Relaxed crystal structures

K2DyCl5 (Pnma), relaxed in r2SCAN+rVV10:
{"group": "Pnma", "cell": {"a": 12.437, "b": 8.503, "c": 7.821}, "sites": [["K", "8d", 0.1709, 0.0067, 0.0613], ["Dy", "4c", 0.0056, 0.25, 0.5762], ["Cl", "4c", 0.0086, 0.25, 0.9213], ["Cl", "4c", 0.1813, 0.25, 0.3824], ["Cl", "4c", 0.297, 0.25, 0.8441], ["Cl", "8d", 0.0723, 0.5445, 0.6682]]}

Y2HfS5 (Pnma), relaxed in r2SCAN+rVV10:
{"group": "Pnma", "cell": {"a": 11.486, "b": 7.717, "c": 7.228}, "sites": [["Y", "8d", 0.1784, 0.0024, 0.0236], ["Hf", "4c", 0.4943, 0.25, 0.0752], ["S", "4c", 0.2075, 0.25, 0.3117], ["S", "4c", 0.3189, 0.25, 0.8332], ["S", "4c", 0.4966, 0.25, 0.4474], ["S", "8d", 0.0927, 0.0364, 0.6616]]}

Cs2PrF5 (Pnma), relaxed in r2SCAN+rVV10:
{"group": "Pnma", "cell": {"a": 11.88, "b": 7.848, "c": 7.177}, "sites": [["Cs", "8d", 0.17, 0.0018, 0.0388], ["Pr", "4c", 0.0031, 0.25, 0.5569], ["F", "4c", 0.0155, 0.25, 0.8763], ["F", "4c", 0.1629, 0.25, 0.3724], ["F", "4c", 0.3156, 0.25, 0.8528], ["F", "8d", 0.0702, 0.5317, 0.6425]]}

K2HoF5 (Pnma), relaxed in r2SCAN+rVV10:
{"group": "Pnma", "cell": {"a": 10.596, "b": 7.162, "c": 6.484}, "sites": [["K", "8d", 0.1707, 0.0039, 0.0391], ["Ho", "4c", 0.0033, 0.25, 0.5657], ["F", "4c", 0.0118, 0.25, 0.8991], ["F", "4c", 0.1694, 0.25, 0.3707], ["F", "4c", 0.3057, 0.25, 0.84], ["F", "8d", 0.0752, 0.5358, 0.6505]]}

K2NdBr5 (Pnma), relaxed in r2SCAN+rVV10:
{"group": "Pnma", "cell": {"a": 13.149, "b": 9.126, "c": 8.337}, "sites": [["K", "8d", 0.1719, 0.0059, 0.0592], ["Nd", "4c", 0.0071, 0.25, 0.581], ["Br", "4c", 0.0056, 0.25, 0.9357], ["Br", "4c", 0.1854, 0.25, 0.3714], ["Br", "4c", 0.2898, 0.25, 0.837], ["Br", "8d", 0.0773, 0.5462, 0.6723]]}

Cs2HoF5 (Pnma), relaxed in r2SCAN+rVV10:
{"group": "Pnma", "cell": {"a": 11.78, "b": 7.473, "c": 7.093}, "sites": [["Cs", "8d", 0.1692, 0.0018, 0.0437], ["Ho", "4c", 0.0027, 0.25, 0.5537], ["F", "4c", 0.0196, 0.25, 0.8563], ["F", "4c", 0.1574, 0.25, 0.3899], ["F", "4c", 0.326, 0.25, 0.8639], ["F", "8d", 0.0617, 0.5363, 0.641]]}
